Relaxed structures from a DFT study of Cl at the (10-12)[1-210] symmetric tilt grain boundary in hcp Ru

They can include metastable forms and reference structures, such as a clean host or a free molecule. Learned potentials proposed many of the starting structures, and made any amorphous part.

A slab (1 Cl and 128 Ru atoms), relaxed in r2SCAN with the first 24 atoms held:
129
Lattice="5.4082 6.3328 0 -5.4082 6.3328 0 0 0 37.48" pbc="T T F"
Ru -1.355 2.979 18.369
Ru 1.349 2.979 18.369
Ru -1.355 9.312 18.369
Ru 1.349 9.312 18.369
Ru -4.059 5.704 19.002
Ru -1.355 5.704 19.002
Ru 1.349 5.704 19.002
Ru 4.053 5.704 19.002
Ru -0.003 1.263 20.306
Ru -2.707 3.853 20.322
Ru -0.003 3.853 20.322
Ru 2.701 3.853 20.322
Ru -2.707 7.596 20.306
Ru -0.003 7.596 20.306
Ru 2.701 7.596 20.306
Ru -0.003 10.186 20.322
Ru -4.059 5.711 21.623
Ru -1.355 5.711 21.623
Ru 1.349 5.712 21.623
Ru 4.053 5.711 21.623
Ru -1.355 2.977 22.276
Ru 1.349 2.977 22.276
Ru -1.355 9.31 22.276
Ru 1.349 9.31 22.276
Ru -4.05 6.775 6.493
Ru -1.346 6.775 6.493
Ru 1.358 6.775 6.493
Ru 4.062 6.775 6.493
Ru 0.007 2.429 7.448
Ru -2.697 8.762 7.448
Ru 0.007 8.762 7.448
Ru 2.711 8.762 7.448
Ru -2.698 5.076 7.916
Ru 0.006 5.076 7.916
Ru 2.711 5.076 7.916
Ru 0.006 11.409 7.916
Ru -4.05 7.062 8.952
Ru -1.346 7.062 8.952
Ru 1.358 7.062 8.952
Ru 4.062 7.062 8.952
Ru -1.346 3.326 9.516
Ru 1.358 3.326 9.516
Ru -1.346 9.659 9.516
Ru 1.358 9.659 9.516
Ru -2.699 5.321 10.547
Ru 0.005 5.321 10.547
Ru 2.709 5.321 10.547
Ru 0.005 11.654 10.547
Ru 0.005 1.59 11.076
Ru -2.699 7.923 11.076
Ru 0.005 7.923 11.076
Ru 2.709 7.923 11.076
Ru -1.348 3.608 12.141
Ru 1.356 3.608 12.141
Ru -1.348 9.94 12.141
Ru 1.356 9.94 12.141
Ru -4.052 6.19 12.646
Ru -1.348 6.19 12.646
Ru 1.356 6.19 12.646
Ru 4.06 6.19 12.646
Ru 0.002 1.867 13.701
Ru -2.702 8.2 13.701
Ru 0.002 8.2 13.701
Ru 2.706 8.2 13.701
Ru -2.702 4.463 14.236
Ru 0.002 4.463 14.235
Ru 2.706 4.463 14.236
Ru 0.002 10.796 14.235
Ru -4.056 6.479 15.286
Ru -1.352 6.479 15.286
Ru 1.353 6.479 15.286
Ru 4.057 6.479 15.286
Ru -1.352 2.736 15.787
Ru 1.353 2.736 15.787
Ru -1.351 9.069 15.787
Ru 1.353 9.069 15.787
Ru -2.704 4.728 16.863
Ru 0 4.728 16.862
Ru 2.704 4.728 16.863
Ru 0 11.06 16.863
Ru -0.002 0.979 17.398
Ru -2.705 7.312 17.398
Ru -0.001 7.312 17.398
Ru 2.703 7.312 17.398
Ru -0.003 0.981 23.233
Ru -2.707 7.314 23.231
Ru -0.003 7.315 23.228
Ru 2.701 7.314 23.231
Ru -2.706 4.731 23.765
Ru -0.002 4.732 23.768
Ru 2.702 4.732 23.765
Ru -0.002 11.065 23.765
Ru -1.354 2.743 24.859
Ru 1.35 2.743 24.859
Ru -1.355 9.076 24.86
Ru 1.351 9.076 24.86
Ru -4.058 6.492 25.331
Ru -1.353 6.493 25.33
Ru 1.35 6.493 25.33
Ru 4.054 6.491 25.332
Ru -2.701 4.473 26.392
Ru -0.002 4.476 26.396
Ru 2.698 4.473 26.393
Ru -0.002 10.805 26.393
Ru -0.001 1.863 26.95
Ru -2.706 8.197 26.941
Ru -0.001 8.192 26.938
Ru 2.704 8.197 26.942
Ru -4.055 6.206 27.965
Ru -1.341 6.187 27.969
Ru 1.34 6.186 27.97
Ru 4.055 6.206 27.965
Ru -1.359 3.615 28.533
Ru 1.356 3.615 28.534
Ru -1.358 9.944 28.517
Ru 1.354 9.944 28.517
Ru -0.001 1.62 29.582
Ru -2.709 7.955 29.574
Ru -0.001 7.976 29.57
Ru 2.708 7.956 29.575
Ru -2.733 5.332 30.017
Ru 0 5.341 30.042
Ru 2.732 5.332 30.017
Ru 0 11.649 30.023
Ru -1.382 3.285 31.005
Ru 1.379 3.284 31.006
Ru -1.339 9.655 30.975
Ru 1.336 9.654 30.976
Cl -0.001 4.718 32.46

A slab (1 Cl and 128 Ru atoms), relaxed in r2SCAN with the first 24 atoms held:
129
Lattice="5.4082 6.3328 0 -5.4082 6.3328 0 0 0 37.48" pbc="T T F"
Ru -1.355 2.979 18.369
Ru 1.349 2.979 18.369
Ru -1.355 9.312 18.369
Ru 1.349 9.312 18.369
Ru -4.059 5.704 19.002
Ru -1.355 5.704 19.002
Ru 1.349 5.704 19.002
Ru 4.053 5.704 19.002
Ru -0.003 1.263 20.306
Ru -2.707 3.853 20.322
Ru -0.003 3.853 20.322
Ru 2.701 3.853 20.322
Ru -2.707 7.596 20.306
Ru -0.003 7.596 20.306
Ru 2.701 7.596 20.306
Ru -0.003 10.186 20.322
Ru -4.059 5.711 21.623
Ru -1.355 5.711 21.623
Ru 1.349 5.712 21.623
Ru 4.053 5.711 21.623
Ru -1.355 2.977 22.276
Ru 1.349 2.977 22.276
Ru -1.355 9.31 22.276
Ru 1.349 9.31 22.276
Ru -4.055 6.777 6.492
Ru -1.351 6.777 6.492
Ru 1.354 6.778 6.492
Ru 4.058 6.777 6.492
Ru 0.003 2.431 7.447
Ru -2.701 8.764 7.447
Ru 0.003 8.764 7.447
Ru 2.707 8.764 7.447
Ru -2.702 5.078 7.916
Ru 0.002 5.079 7.916
Ru 2.707 5.078 7.916
Ru 0.002 11.411 7.916
Ru -4.054 7.064 8.952
Ru -1.35 7.065 8.952
Ru 1.354 7.064 8.952
Ru 4.058 7.064 8.952
Ru -1.35 3.328 9.516
Ru 1.354 3.328 9.516
Ru -1.35 9.661 9.516
Ru 1.355 9.661 9.516
Ru -2.703 5.323 10.547
Ru 0.002 5.323 10.547
Ru 2.706 5.323 10.547
Ru 0.002 11.656 10.547
Ru 0.002 1.592 11.075
Ru -2.703 7.925 11.076
Ru 0.002 7.925 11.075
Ru 2.706 7.925 11.076
Ru -1.351 3.61 12.141
Ru 1.353 3.61 12.141
Ru -1.351 9.942 12.141
Ru 1.353 9.942 12.141
Ru -4.056 6.192 12.646
Ru -1.351 6.192 12.646
Ru 1.353 6.192 12.646
Ru 4.057 6.192 12.646
Ru 0 1.869 13.701
Ru -2.704 8.202 13.7
Ru 0 8.202 13.7
Ru 2.704 8.202 13.7
Ru -2.704 4.464 14.235
Ru 0 4.464 14.235
Ru 2.704 4.464 14.235
Ru 0 10.797 14.235
Ru -4.057 6.48 15.286
Ru -1.353 6.48 15.286
Ru 1.351 6.48 15.286
Ru 4.055 6.48 15.286
Ru -1.353 2.737 15.787
Ru 1.351 2.737 15.787
Ru -1.353 9.07 15.787
Ru 1.351 9.07 15.787
Ru -2.705 4.728 16.863
Ru -0.001 4.729 16.863
Ru 2.703 4.729 16.863
Ru -0.001 11.061 16.863
Ru -0.002 0.98 17.398
Ru -2.706 7.313 17.398
Ru -0.002 7.313 17.398
Ru 2.702 7.312 17.398
Ru -0.003 0.981 23.232
Ru -2.707 7.314 23.232
Ru -0.002 7.314 23.23
Ru 2.701 7.314 23.23
Ru -2.705 4.732 23.765
Ru -0.001 4.731 23.768
Ru 2.702 4.731 23.768
Ru -0.002 11.064 23.765
Ru -1.352 2.743 24.86
Ru 1.35 2.741 24.857
Ru -1.356 9.075 24.86
Ru 1.351 9.076 24.858
Ru -4.058 6.49 25.332
Ru -1.355 6.489 25.332
Ru 1.35 6.496 25.332
Ru 4.056 6.489 25.332
Ru -2.705 4.473 26.395
Ru -0.001 4.472 26.396
Ru 2.702 4.472 26.396
Ru -0.002 10.806 26.396
Ru -0.002 1.864 26.944
Ru -2.704 8.197 26.944
Ru -0.003 8.191 26.934
Ru 2.705 8.19 26.934
Ru -4.056 6.206 27.965
Ru -1.339 6.187 27.975
Ru 1.351 6.191 27.973
Ru 4.043 6.188 27.975
Ru -1.347 3.616 28.528
Ru 1.35 3.612 28.526
Ru -1.36 9.949 28.528
Ru 1.351 9.945 28.521
Ru 0.012 1.619 29.582
Ru -2.717 7.952 29.582
Ru -0.02 7.98 29.559
Ru 2.722 7.98 29.56
Ru -2.713 5.312 30.029
Ru -0.003 5.341 30.046
Ru 2.708 5.341 30.046
Ru 0.009 11.644 30.029
Ru -1.402 3.28 30.986
Ru 1.352 3.26 30.995
Ru -1.303 9.613 30.986
Ru 1.352 9.655 30.983
Cl 1.351 5.41 32.163

A slab (1 Cl and 127 Ru atoms), relaxed in r2SCAN with the first 24 atoms held:
128
Lattice="5.4082 6.3328 0 -5.4082 6.3328 0 0 0 37.48" pbc="T T F"
Ru -1.355 2.979 18.369
Ru 1.349 2.979 18.369
Ru -1.355 9.312 18.369
Ru 1.349 9.312 18.369
Ru -4.059 5.704 19.002
Ru -1.355 5.704 19.002
Ru 1.349 5.704 19.002
Ru 4.053 5.704 19.002
Ru -0.003 1.263 20.306
Ru -2.707 3.853 20.322
Ru -0.003 3.853 20.322
Ru 2.701 3.853 20.322
Ru -2.707 7.596 20.306
Ru -0.003 7.596 20.306
Ru 2.701 7.596 20.306
Ru -0.003 10.186 20.322
Ru -4.059 5.711 21.623
Ru -1.355 5.711 21.623
Ru 1.349 5.712 21.623
Ru 4.053 5.711 21.623
Ru -1.355 2.977 22.276
Ru 1.349 2.977 22.276
Ru -1.355 9.31 22.276
Ru 1.349 9.31 22.276
Ru 1.356 6.782 6.491
Ru 4.055 6.779 6.49
Ru -4.083 6.812 6.552
Ru -1.323 6.809 6.552
Ru -0.013 2.442 7.48
Ru 0.012 8.775 7.48
Ru 2.705 8.766 7.457
Ru -0.006 5.079 7.88
Ru 0.01 11.412 7.88
Ru -2.704 5.087 7.96
Ru 2.704 5.1 7.974
Ru 1.346 7.068 8.946
Ru 4.061 7.067 8.945
Ru -4.05 7.065 8.985
Ru -1.358 7.064 8.985
Ru -1.371 3.338 9.531
Ru 1.395 3.327 9.501
Ru -1.395 9.66 9.501
Ru 1.371 9.67 9.531
Ru -0.002 5.334 10.529
Ru 2.704 5.319 10.545
Ru 0 11.666 10.53
Ru -2.705 5.337 10.556
Ru -0.004 1.596 11.076
Ru -2.704 7.934 11.065
Ru 0.003 7.929 11.076
Ru 2.704 7.931 11.086
Ru -1.349 3.613 12.147
Ru 1.346 3.616 12.127
Ru -1.349 9.949 12.128
Ru 1.347 9.946 12.147
Ru 1.347 6.195 12.645
Ru 4.059 6.195 12.645
Ru -4.062 6.196 12.655
Ru -1.349 6.196 12.655
Ru -0.002 1.875 13.703
Ru -2.706 8.201 13.695
Ru -0.001 8.209 13.703
Ru 2.702 8.201 13.697
Ru -2.706 4.472 14.239
Ru 0 4.467 14.234
Ru 2.702 4.459 14.222
Ru -0.004 10.8 14.234
Ru -4.058 6.484 15.287
Ru -1.355 6.484 15.287
Ru 1.351 6.486 15.289
Ru 4.053 6.486 15.288
Ru -1.354 2.74 15.789
Ru 1.35 2.74 15.786
Ru -1.355 9.073 15.786
Ru 1.35 9.073 15.789
Ru -2.706 4.726 16.861
Ru -0.001 4.729 16.863
Ru 2.702 4.73 16.86
Ru -0.002 11.062 16.863
Ru -0.003 0.98 17.398
Ru -2.707 7.313 17.399
Ru -0.003 7.313 17.398
Ru 2.701 7.312 17.395
Ru -0.002 0.979 23.235
Ru -2.707 7.314 23.233
Ru -0.004 7.312 23.235
Ru 2.701 7.315 23.226
Ru -2.706 4.732 23.765
Ru -0.003 4.732 23.763
Ru 2.702 4.731 23.761
Ru -0.001 11.065 23.763
Ru -1.354 2.743 24.86
Ru 1.35 2.743 24.859
Ru -1.354 9.075 24.859
Ru 1.349 9.076 24.86
Ru -4.058 6.488 25.334
Ru -1.355 6.488 25.334
Ru 1.347 6.49 25.333
Ru 4.056 6.49 25.333
Ru -2.707 4.472 26.393
Ru 0.003 4.466 26.401
Ru 2.702 4.485 26.38
Ru -0.008 10.799 26.401
Ru -0.004 1.859 26.943
Ru 0.001 8.192 26.943
Ru 2.702 8.194 26.937
Ru -2.706 8.199 26.952
Ru -4.058 6.21 27.974
Ru -1.354 6.209 27.975
Ru 1.346 6.195 27.968
Ru 4.059 6.196 27.969
Ru -1.351 3.608 28.519
Ru 1.344 3.616 28.528
Ru -1.348 9.949 28.527
Ru 1.346 9.941 28.519
Ru -2.705 7.944 29.534
Ru 0.006 1.634 29.591
Ru 2.703 7.95 29.565
Ru -0.011 7.967 29.59
Ru -2.706 5.313 30.023
Ru -0.006 5.302 30.039
Ru 2.703 5.346 29.999
Ru 0.006 11.634 30.039
Ru -1.361 3.32 30.979
Ru 1.26 3.316 31.049
Ru -1.265 9.649 31.049
Ru 1.358 9.651 30.979
Cl -2.706 9.487 32.925

A slab (1 Cl and 127 Ru atoms), relaxed in r2SCAN with the first 24 atoms held:
128
Lattice="5.4082 6.3328 0 -5.4082 6.3328 0 0 0 37.48" pbc="T T F"
Ru -1.355 2.979 18.369
Ru 1.349 2.979 18.369
Ru -1.355 9.312 18.369
Ru 1.349 9.312 18.369
Ru -4.059 5.704 19.002
Ru -1.355 5.704 19.002
Ru 1.349 5.704 19.002
Ru 4.053 5.704 19.002
Ru -0.003 1.263 20.306
Ru -2.707 3.853 20.322
Ru -0.003 3.853 20.322
Ru 2.701 3.853 20.322
Ru -2.707 7.596 20.306
Ru -0.003 7.596 20.306
Ru 2.701 7.596 20.306
Ru -0.003 10.186 20.322
Ru -4.059 5.711 21.623
Ru -1.355 5.711 21.623
Ru 1.349 5.712 21.623
Ru 4.053 5.711 21.623
Ru -1.355 2.977 22.276
Ru 1.349 2.977 22.276
Ru -1.355 9.31 22.276
Ru 1.349 9.31 22.276
Cl -2.704 6.838 4.67
Ru -4.209 6.801 6.477
Ru -1.199 6.799 6.477
Ru 1.362 6.774 6.505
Ru 4.047 6.773 6.504
Ru -0.032 2.435 7.471
Ru 0.029 8.769 7.472
Ru 2.704 8.766 7.473
Ru -0.004 5.079 7.883
Ru 0.005 11.412 7.882
Ru -2.703 5.078 7.982
Ru 2.704 5.101 7.991
Ru -4.059 7.065 8.97
Ru -1.35 7.065 8.97
Ru 1.342 7.07 8.957
Ru 4.064 7.069 8.957
Ru -1.372 3.343 9.528
Ru 1.394 3.317 9.504
Ru -1.395 9.65 9.505
Ru 1.37 9.676 9.528
Ru -2.705 5.344 10.545
Ru -0.002 5.335 10.53
Ru -0.001 11.668 10.529
Ru 2.703 5.313 10.55
Ru 0.003 1.592 11.074
Ru -2.705 7.942 11.068
Ru -0.006 7.925 11.073
Ru 2.703 7.928 11.089
Ru -1.351 3.611 12.144
Ru 1.345 3.615 12.128
Ru -1.349 9.948 12.129
Ru 1.347 9.943 12.144
Ru 1.345 6.194 12.645
Ru 4.059 6.194 12.645
Ru -4.062 6.197 12.656
Ru -1.35 6.197 12.656
Ru -0.004 1.876 13.704
Ru -2.706 8.201 13.697
Ru -0.001 8.209 13.704
Ru 2.702 8.199 13.698
Ru -2.706 4.472 14.239
Ru -0.002 4.466 14.232
Ru 2.702 4.461 14.223
Ru -0.002 10.799 14.232
Ru -4.058 6.483 15.286
Ru -1.355 6.483 15.286
Ru 1.351 6.486 15.289
Ru 4.053 6.486 15.289
Ru -1.355 2.74 15.789
Ru 1.35 2.739 15.786
Ru -1.355 9.072 15.786
Ru 1.35 9.073 15.789
Ru -2.706 4.726 16.861
Ru -0.001 4.729 16.862
Ru 2.702 4.729 16.858
Ru -0.003 11.062 16.862
Ru -0.003 0.98 17.397
Ru -2.707 7.313 17.398
Ru -0.003 7.313 17.397
Ru 2.701 7.313 17.398
Ru -0.003 0.98 23.232
Ru -2.707 7.313 23.231
Ru -0.003 7.313 23.232
Ru 2.701 7.313 23.232
Ru -2.706 4.73 23.767
Ru -0.002 4.73 23.766
Ru 2.702 4.73 23.767
Ru -0.002 11.063 23.766
Ru -1.355 2.742 24.86
Ru 1.35 2.742 24.86
Ru -1.354 9.075 24.86
Ru 1.35 9.075 24.86
Ru -4.058 6.49 25.33
Ru -1.354 6.49 25.33
Ru 1.35 6.49 25.33
Ru 4.054 6.49 25.33
Ru -2.707 4.472 26.396
Ru -0.002 4.472 26.396
Ru 2.702 4.472 26.396
Ru -0.002 10.805 26.396
Ru -0.002 1.861 26.943
Ru -2.706 8.193 26.942
Ru -0.002 8.194 26.943
Ru 2.702 8.193 26.943
Ru -4.057 6.204 27.968
Ru -1.353 6.204 27.969
Ru 1.351 6.204 27.968
Ru 4.055 6.204 27.968
Ru -1.355 3.608 28.525
Ru 1.349 3.608 28.525
Ru -1.355 9.941 28.525
Ru 1.349 9.941 28.525
Ru -0.002 1.622 29.576
Ru -2.706 7.955 29.576
Ru -0.002 7.955 29.576
Ru 2.702 7.955 29.576
Ru -2.705 5.313 30.031
Ru -0.001 5.313 30.031
Ru 2.703 5.313 30.031
Ru -0.001 11.645 30.031
Ru -1.354 3.325 30.985
Ru 1.35 3.325 30.985
Ru -1.354 9.658 30.985
Ru 1.35 9.658 30.985

A slab (1 Cl and 128 Ru atoms), relaxed in r2SCAN with the first 24 atoms held:
129
Lattice="5.4082 6.3328 0 -5.4082 6.3328 0 0 0 37.48" pbc="T T F"
Ru -1.355 2.979 18.369
Ru 1.349 2.979 18.369
Ru -1.355 9.312 18.369
Ru 1.349 9.312 18.369
Ru -4.059 5.704 19.002
Ru -1.355 5.704 19.002
Ru 1.349 5.704 19.002
Ru 4.053 5.704 19.002
Ru -0.003 1.263 20.306
Ru -2.707 3.853 20.322
Ru -0.003 3.853 20.322
Ru 2.701 3.853 20.322
Ru -2.707 7.596 20.306
Ru -0.003 7.596 20.306
Ru 2.701 7.596 20.306
Ru -0.003 10.186 20.322
Ru -4.059 5.711 21.623
Ru -1.355 5.711 21.623
Ru 1.349 5.712 21.623
Ru 4.053 5.711 21.623
Ru -1.355 2.977 22.276
Ru 1.349 2.977 22.276
Ru -1.355 9.31 22.276
Ru 1.349 9.31 22.276
Ru -4.058 6.784 6.492
Ru -1.354 6.784 6.492
Ru 1.35 6.784 6.492
Ru 4.054 6.784 6.492
Ru 0 2.438 7.447
Ru -2.704 8.771 7.447
Ru 0 8.771 7.447
Ru 2.704 8.771 7.447
Ru -2.705 5.085 7.916
Ru -0.001 5.085 7.916
Ru 2.703 5.085 7.916
Ru -0.001 11.418 7.916
Ru -4.057 7.071 8.952
Ru -1.353 7.071 8.952
Ru 1.351 7.071 8.952
Ru 4.055 7.071 8.952
Ru -1.353 3.334 9.516
Ru 1.352 3.334 9.516
Ru -1.353 9.667 9.516
Ru 1.352 9.667 9.516
Ru -2.705 5.329 10.547
Ru -0.001 5.329 10.547
Ru 2.703 5.329 10.547
Ru -0.001 11.661 10.547
Ru -0.001 1.597 11.076
Ru -2.705 7.93 11.076
Ru -0.001 7.93 11.076
Ru 2.703 7.93 11.076
Ru -1.354 3.614 12.141
Ru 1.351 3.614 12.141
Ru -1.354 9.947 12.141
Ru 1.351 9.947 12.141
Ru -4.058 6.196 12.646
Ru -1.354 6.196 12.646
Ru 1.35 6.196 12.646
Ru 4.055 6.196 12.646
Ru -0.002 1.873 13.701
Ru -2.706 8.206 13.7
Ru -0.002 8.206 13.701
Ru 2.702 8.206 13.7
Ru -2.706 4.468 14.236
Ru -0.002 4.468 14.235
Ru 2.702 4.468 14.236
Ru -0.002 10.8 14.235
Ru -4.059 6.483 15.286
Ru -1.355 6.483 15.286
Ru 1.35 6.483 15.286
Ru 4.054 6.483 15.286
Ru -1.354 2.739 15.787
Ru 1.35 2.74 15.787
Ru -1.354 9.072 15.787
Ru 1.35 9.072 15.787
Ru -2.706 4.73 16.863
Ru -0.002 4.73 16.863
Ru 2.702 4.73 16.863
Ru -0.002 11.062 16.863
Ru -0.003 0.981 17.398
Ru -2.707 7.314 17.399
Ru -0.003 7.313 17.397
Ru 2.701 7.314 17.399
Ru -0.003 0.981 23.233
Ru -2.708 7.312 23.235
Ru -0.003 7.315 23.226
Ru 2.702 7.312 23.235
Ru -2.707 4.731 23.763
Ru -0.002 4.731 23.761
Ru 2.703 4.732 23.763
Ru -0.002 11.065 23.765
Ru -1.354 2.742 24.859
Ru 1.349 2.742 24.859
Ru -1.355 9.076 24.86
Ru 1.35 9.076 24.86
Ru -4.059 6.488 25.334
Ru -1.357 6.49 25.333
Ru 1.352 6.49 25.333
Ru 4.054 6.488 25.334
Ru -2.701 4.465 26.401
Ru -0.003 4.485 26.38
Ru 2.696 4.466 26.4
Ru -0.003 10.804 26.393
Ru -2.704 8.191 26.943
Ru -0.002 8.194 26.937
Ru 2.7 8.191 26.943
Ru -0.002 1.866 26.952
Ru -4.058 6.208 27.975
Ru -1.358 6.195 27.968
Ru 1.355 6.195 27.969
Ru 4.054 6.209 27.975
Ru -1.36 3.615 28.528
Ru 1.356 3.615 28.527
Ru -1.358 9.94 28.519
Ru 1.353 9.94 28.519
Ru -0.001 1.61 29.535
Ru -0.002 7.949 29.565
Ru -2.716 7.966 29.59
Ru 2.71 7.966 29.591
Ru -2.711 5.301 30.039
Ru -0.001 5.346 29.999
Ru 2.71 5.3 30.039
Ru -0.001 11.645 30.023
Ru -1.444 3.316 31.048
Ru 1.44 3.316 31.048
Ru -1.346 9.65 30.979
Ru 1.343 9.652 30.979
Cl -0.002 3.164 32.924
